Relaxed surfaces of AlZnCuLiPt4 (P4/mmm)

Miller indices refer to the conventional cell with roughly a = 4.0 Å, c = 6.9 Å. A slab's termination, or an adsorbate's site, needn't be the most stable one. Unless it was free, the lattice is the bulk crystal's, which may come from another functional.

A (112) slab with H added as an adsorbate (4 Al, 4 Cu, 1 H, 4 Li, 16 Pt and 4 Zn atoms), relaxed in RPBE with the first 16 atoms held:
33
Lattice="5.7257 0 0 0 9.0877 0 0 0 20.9429" pbc="T T F"
Li 2.863 2.833 5.627
Cu 0 7.365 5.729
Zn 0 2.784 5.822
Pt 1.411 0.465 5.981
Pt 4.315 0.465 5.981
Pt 1.403 5.172 6.033
Pt 4.323 5.172 6.033
Al 2.863 7.341 5.967
Li 0 0.915 8.148
Zn 2.863 0.9 8.116
Pt 1.444 3.184 8.061
Pt 4.281 3.184 8.061
Pt 1.41 7.663 8.112
Pt 4.316 7.663 8.112
Al 0 5.446 8.183
Cu 2.863 5.444 8.203
Cu 0 3.69 10.238
Al 2.863 3.707 10.249
Pt 1.459 1.475 10.332
Pt 4.266 1.475 10.332
Li 2.863 8.219 10.308
Pt 1.415 5.96 10.37
Pt 4.31 5.96 10.37
Zn 0 8.261 10.361
Pt 1.458 3.967 12.398
Pt 4.268 3.967 12.398
Al 0 1.796 12.458
Zn 2.863 6.332 12.636
Pt 1.478 8.662 12.555
Pt 4.247 8.662 12.555
Cu 2.863 1.782 12.678
Li 0 6.267 12.807
H 0 8.184 13.419

A (112) slab with H added as an adsorbate (4 Al, 4 Cu, 1 H, 4 Li, 16 Pt and 4 Zn atoms), relaxed in RPBE with the first 16 atoms held:
33
Lattice="5.7257 0 0 0 9.0877 0 0 0 20.9429" pbc="T T F"
Li 2.863 2.833 5.627
Cu 0 7.365 5.729
Zn 0 2.784 5.822
Pt 1.411 0.465 5.981
Pt 4.315 0.465 5.981
Pt 1.403 5.172 6.033
Pt 4.323 5.172 6.033
Al 2.863 7.341 5.967
Li 0 0.915 8.148
Zn 2.863 0.9 8.116
Pt 1.444 3.184 8.061
Pt 4.281 3.184 8.061
Pt 1.41 7.663 8.112
Pt 4.316 7.663 8.112
Al 0 5.446 8.183
Cu 2.863 5.444 8.203
Cu 0 3.692 10.245
Pt 1.457 1.477 10.331
Pt 4.269 1.477 10.331
Al 2.863 3.707 10.268
Zn 0 8.243 10.311
Li 2.863 8.218 10.281
Pt 1.419 5.946 10.383
Pt 4.307 5.946 10.383
Pt 1.461 8.642 12.436
Pt 4.265 8.642 12.436
Al 0 1.733 12.489
Pt 1.421 3.937 12.452
Pt 4.304 3.937 12.452
Zn 2.863 6.35 12.588
Cu 2.863 1.731 12.733
Li 0 6.302 12.82
H 2.863 3.537 13.46

A (112) slab with H added as an adsorbate (4 Al, 4 Cu, 1 H, 4 Li, 16 Pt and 4 Zn atoms), relaxed in RPBE with the first 16 atoms held:
33
Lattice="5.7257 0 0 0 9.0877 0 0 0 20.9429" pbc="T T F"
Li 2.863 2.833 5.627
Cu 0 7.365 5.729
Zn 0 2.784 5.822
Pt 1.411 0.465 5.981
Pt 4.315 0.465 5.981
Pt 1.403 5.172 6.033
Pt 4.323 5.172 6.033
Al 2.863 7.341 5.967
Li 0 0.915 8.148
Zn 2.863 0.9 8.116
Pt 1.444 3.184 8.061
Pt 4.281 3.184 8.061
Pt 1.41 7.663 8.112
Pt 4.316 7.663 8.112
Al 0 5.446 8.183
Cu 2.863 5.444 8.203
Cu 0.004 3.679 10.238
Pt 1.462 1.465 10.336
Al 2.864 3.687 10.252
Li 2.868 8.221 10.309
Zn 5.717 8.246 10.347
Pt 4.279 1.445 10.354
Pt 4.314 5.945 10.358
Pt 1.419 5.966 10.38
Pt 1.461 3.986 12.405
Pt 4.267 3.988 12.393
Al 0.012 1.812 12.487
Pt 1.475 8.699 12.476
Zn 2.869 6.372 12.603
Pt 4.329 8.686 12.566
Cu 2.875 1.793 12.68
Li 5.714 6.336 12.839
H 4.587 7.805 13.895

A (112) slab with OH added as an adsorbate (4 Al, 4 Cu, 1 H, 4 Li, 1 O, 16 Pt and 4 Zn atoms), relaxed in RPBE with the first 16 atoms held:
34
Lattice="5.7257 0 0 0 9.0877 0 0 0 20.9429" pbc="T T F"
Li 2.863 2.833 5.627
Cu 0 7.365 5.729
Zn 0 2.784 5.822
Pt 1.411 0.465 5.981
Pt 4.315 0.465 5.981
Pt 1.403 5.172 6.033
Pt 4.323 5.172 6.033
Al 2.863 7.341 5.967
Li 0 0.915 8.148
Zn 2.863 0.9 8.116
Pt 1.444 3.184 8.061
Pt 4.281 3.184 8.061
Pt 1.41 7.663 8.112
Pt 4.316 7.663 8.112
Al 0 5.446 8.183
Cu 2.863 5.444 8.203
Cu 0.015 3.707 10.223
Al 2.86 3.705 10.24
Pt 1.464 1.484 10.315
Pt 4.287 1.46 10.343
Li 2.892 8.23 10.292
Zn 5.716 8.25 10.312
Pt 1.431 6.003 10.427
Pt 4.315 5.953 10.382
Pt 4.257 3.93 12.366
Pt 1.449 3.983 12.406
Pt 1.486 8.675 12.407
Al 0.033 1.824 12.47
Pt 4.339 8.805 12.482
Cu 2.811 1.796 12.7
Zn 2.833 6.288 12.686
Li 5.689 6.275 13.014
O 4.295 7.095 13.973
H 3.986 7.438 14.824

A (112) slab with OH added as an adsorbate (4 Al, 4 Cu, 1 H, 4 Li, 1 O, 16 Pt and 4 Zn atoms), relaxed in RPBE with the first 16 atoms held:
34
Lattice="5.7257 0 0 0 9.0877 0 0 0 20.9429" pbc="T T F"
Li 2.863 2.833 5.627
Cu 0 7.365 5.729
Zn 0 2.784 5.822
Pt 1.411 0.465 5.981
Pt 4.315 0.465 5.981
Pt 1.403 5.172 6.033
Pt 4.323 5.172 6.033
Al 2.863 7.341 5.967
Li 0 0.915 8.148
Zn 2.863 0.9 8.116
Pt 1.444 3.184 8.061
Pt 4.281 3.184 8.061
Pt 1.41 7.663 8.112
Pt 4.316 7.663 8.112
Al 0 5.446 8.183
Cu 2.863 5.444 8.203
Cu 0 3.717 10.214
Al 2.864 3.699 10.222
Li 2.862 8.256 10.246
Zn 0 8.27 10.277
Pt 1.427 1.504 10.393
Pt 4.302 1.506 10.401
Pt 1.419 5.978 10.376
Pt 4.305 5.977 10.376
Pt 1.467 3.929 12.351
Pt 4.254 3.935 12.351
Pt 1.47 8.571 12.381
Pt 4.254 8.57 12.376
Zn 2.86 6.265 12.643
Cu 2.858 1.702 12.669
Al 0.004 1.691 12.81
Li 5.725 6.251 12.808
O 5.583 1.714 14.572
H 0.593 2.031 15.116

A (112) slab (4 Al, 4 Cu, 4 Li, 16 Pt and 4 Zn atoms), relaxed in RPBE with the first 16 atoms held:
32
Lattice="5.7257 0 0 0 9.0877 0 0 0 20.9429" pbc="T T F"
Li 2.863 2.833 5.627
Cu 0 7.365 5.729
Zn 0 2.784 5.822
Pt 1.411 0.465 5.981
Pt 4.315 0.465 5.981
Pt 1.403 5.172 6.033
Pt 4.323 5.172 6.033
Al 2.863 7.341 5.967
Li 0 0.915 8.148
Zn 2.863 0.9 8.116
Pt 1.444 3.184 8.061
Pt 4.281 3.184 8.061
Pt 1.41 7.663 8.112
Pt 4.316 7.663 8.112
Al 0 5.446 8.183
Cu 2.863 5.444 8.203
Cu 0 3.708 10.241
Pt 1.454 1.491 10.335
Pt 4.272 1.491 10.335
Al 2.863 3.712 10.255
Li 2.863 8.237 10.283
Zn 0 8.259 10.318
Pt 1.419 5.971 10.383
Pt 4.306 5.971 10.382
Pt 1.461 3.973 12.406
Pt 4.264 3.973 12.406
Al 0 1.8 12.48
Pt 1.459 8.677 12.45
Pt 4.267 8.677 12.45
Zn 2.863 6.353 12.623
Cu 2.863 1.778 12.72
Li 0 6.31 12.81

A (001) slab with H added as an adsorbate (4 Al, 4 Cu, 1 H, 4 Li, 16 Pt and 4 Zn atoms), relaxed in RPBE with the first 26 atoms held:
33
Lattice="5.7257 0 0 0 5.7257 0 0 0 28.3342" pbc="T T F"
Li 2.863 0 5.984
Zn 0 0 6.103
Pt 1.431 1.462 7.694
Pt 4.295 1.462 7.694
Pt 1.431 4.264 7.694
Pt 4.295 4.264 7.694
Al 0 0 9.352
Cu 2.863 0 9.368
Cu 0 2.863 9.418
Al 2.863 2.863 9.412
Pt 1.43 1.42 11.112
Pt 4.295 1.42 11.112
Pt 1.43 4.306 11.112
Pt 4.295 4.306 11.112
Zn 0 0 12.931
Li 2.863 0 12.929
Li 0 2.863 12.905
Zn 2.863 2.863 12.903
Pt 1.432 1.443 14.722
Pt 4.293 1.443 14.722
Pt 1.432 4.282 14.722
Pt 4.293 4.282 14.722
Al 0 0 16.422
Cu 2.863 0 16.416
Cu 0 2.863 16.466
Al 2.863 2.863 16.482
Pt 4.284 1.408 18.138
Pt 4.284 4.317 18.138
Pt 1.404 1.434 18.195
Pt 1.405 4.292 18.196
H 1.642 0.001 19.167
Zn 2.882 2.861 19.769
Li 5.7 2.866 19.899

A (001) slab with H added as an adsorbate (4 Al, 4 Cu, 1 H, 4 Li, 16 Pt and 4 Zn atoms), relaxed in RPBE with the first 26 atoms held:
33
Lattice="5.7257 0 0 0 5.7257 0 0 0 28.3342" pbc="T T F"
Li 2.863 0 5.984
Zn 0 0 6.103
Pt 1.431 1.462 7.694
Pt 4.295 1.462 7.694
Pt 1.431 4.264 7.694
Pt 4.295 4.264 7.694
Al 0 0 9.352
Cu 2.863 0 9.368
Cu 0 2.863 9.418
Al 2.863 2.863 9.412
Pt 1.43 1.42 11.112
Pt 4.295 1.42 11.112
Pt 1.43 4.306 11.112
Pt 4.295 4.306 11.112
Zn 0 0 12.931
Li 2.863 0 12.929
Li 0 2.863 12.905
Zn 2.863 2.863 12.903
Pt 1.432 1.443 14.722
Pt 4.293 1.443 14.722
Pt 1.432 4.282 14.722
Pt 4.293 4.282 14.722
Al 0 0 16.422
Cu 2.863 0 16.416
Cu 0 2.863 16.466
Al 2.863 2.863 16.482
Pt 1.439 1.419 18.123
Pt 4.287 1.419 18.123
Pt 1.472 4.361 18.228
Pt 4.253 4.361 18.228
H 0 4.544 19.169
Zn 2.863 2.798 19.786
Li 0 2.713 19.865

A (001) slab with H added as an adsorbate (4 Al, 4 Cu, 1 H, 4 Li, 16 Pt and 4 Zn atoms), relaxed in RPBE with the first 26 atoms held:
33
Lattice="5.7257 0 0 0 5.7257 0 0 0 28.3342" pbc="T T F"
Li 2.863 0 5.984
Zn 0 0 6.103
Pt 1.431 1.462 7.694
Pt 4.295 1.462 7.694
Pt 1.431 4.264 7.694
Pt 4.295 4.264 7.694
Al 0 0 9.352
Cu 2.863 0 9.368
Cu 0 2.863 9.418
Al 2.863 2.863 9.412
Pt 1.43 1.42 11.112
Pt 4.295 1.42 11.112
Pt 1.43 4.306 11.112
Pt 4.295 4.306 11.112
Zn 0 0 12.931
Li 2.863 0 12.929
Li 0 2.863 12.905
Zn 2.863 2.863 12.903
Pt 1.432 1.443 14.722
Pt 4.293 1.443 14.722
Pt 1.432 4.282 14.722
Pt 4.293 4.282 14.722
Al 0 0 16.422
Cu 2.863 0 16.416
Cu 0 2.863 16.466
Al 2.863 2.863 16.482
Pt 4.308 1.402 18.107
Pt 4.308 4.325 18.106
Pt 1.445 1.417 18.171
Pt 1.446 4.307 18.169
Zn 2.868 2.863 19.827
Li 5.546 2.865 20.028
H 3.693 2.864 21.197

A (001) slab with OH added as an adsorbate (4 Al, 4 Cu, 1 H, 4 Li, 1 O, 16 Pt and 4 Zn atoms), relaxed in RPBE with the first 26 atoms held:
34
Lattice="5.7257 0 0 0 5.7257 0 0 0 28.3342" pbc="T T F"
Li 2.863 0 5.984
Zn 0 0 6.103
Pt 1.431 1.462 7.694
Pt 4.295 1.462 7.694
Pt 1.431 4.264 7.694
Pt 4.295 4.264 7.694
Al 0 0 9.352
Cu 2.863 0 9.368
Cu 0 2.863 9.418
Al 2.863 2.863 9.412
Pt 1.43 1.42 11.112
Pt 4.295 1.42 11.112
Pt 1.43 4.306 11.112
Pt 4.295 4.306 11.112
Zn 0 0 12.931
Li 2.863 0 12.929
Li 0 2.863 12.905
Zn 2.863 2.863 12.903
Pt 1.432 1.443 14.722
Pt 4.293 1.443 14.722
Pt 1.432 4.282 14.722
Pt 4.293 4.282 14.722
Al 0 0 16.422
Cu 2.863 0 16.416
Cu 0 2.863 16.466
Al 2.863 2.863 16.482
Pt 4.308 1.402 18.099
Pt 4.307 4.316 18.1
Pt 1.441 1.415 18.169
Pt 1.442 4.305 18.173
Zn 2.855 2.869 19.816
Li 5.552 2.87 20.173
O 4.063 2.822 21.332
H 3.844 2.135 21.979

A (001) slab with OH added as an adsorbate (4 Al, 4 Cu, 1 H, 4 Li, 1 O, 16 Pt and 4 Zn atoms), relaxed in RPBE with the first 26 atoms held:
34
Lattice="5.7257 0 0 0 5.7257 0 0 0 28.3342" pbc="T T F"
Li 2.863 0 5.984
Zn 0 0 6.103
Pt 1.431 1.462 7.694
Pt 4.295 1.462 7.694
Pt 1.431 4.264 7.694
Pt 4.295 4.264 7.694
Al 0 0 9.352
Cu 2.863 0 9.368
Cu 0 2.863 9.418
Al 2.863 2.863 9.412
Pt 1.43 1.42 11.112
Pt 4.295 1.42 11.112
Pt 1.43 4.306 11.112
Pt 4.295 4.306 11.112
Zn 0 0 12.931
Li 2.863 0 12.929
Li 0 2.863 12.905
Zn 2.863 2.863 12.903
Pt 1.432 1.443 14.722
Pt 4.293 1.443 14.722
Pt 1.432 4.282 14.722
Pt 4.293 4.282 14.722
Al 0 0 16.422
Cu 2.863 0 16.416
Cu 0 2.863 16.466
Al 2.863 2.863 16.482
Pt 1.429 1.409 18.135
Pt 4.297 1.409 18.135
Pt 1.432 4.312 18.134
Pt 4.294 4.312 18.134
Zn 2.863 2.863 19.812
Li 0 2.896 20.06
O 2.863 2.902 21.677
H 2.863 2.009 22.061

A (001) slab (4 Al, 4 Cu, 4 Li, 16 Pt and 4 Zn atoms), relaxed in RPBE with the first 26 atoms held:
32
Lattice="5.7257 0 0 0 5.7257 0 0 0 28.3342" pbc="T T F"
Li 2.863 0 5.984
Zn 0 0 6.103
Pt 1.431 1.462 7.694
Pt 4.295 1.462 7.694
Pt 1.431 4.264 7.694
Pt 4.295 4.264 7.694
Al 0 0 9.352
Cu 2.863 0 9.368
Cu 0 2.863 9.418
Al 2.863 2.863 9.412
Pt 1.43 1.42 11.112
Pt 4.295 1.42 11.112
Pt 1.43 4.306 11.112
Pt 4.295 4.306 11.112
Zn 0 0 12.931
Li 2.863 0 12.929
Li 0 2.863 12.905
Zn 2.863 2.863 12.903
Pt 1.432 1.443 14.722
Pt 4.293 1.443 14.722
Pt 1.432 4.282 14.722
Pt 4.293 4.282 14.722
Al 0 0 16.422
Cu 2.863 0 16.416
Cu 0 2.863 16.466
Al 2.863 2.863 16.482
Pt 1.432 1.402 18.136
Pt 4.293 1.402 18.137
Pt 1.432 4.324 18.136
Pt 4.293 4.324 18.137
Zn 2.862 2.863 19.731
Li 0 2.863 19.846
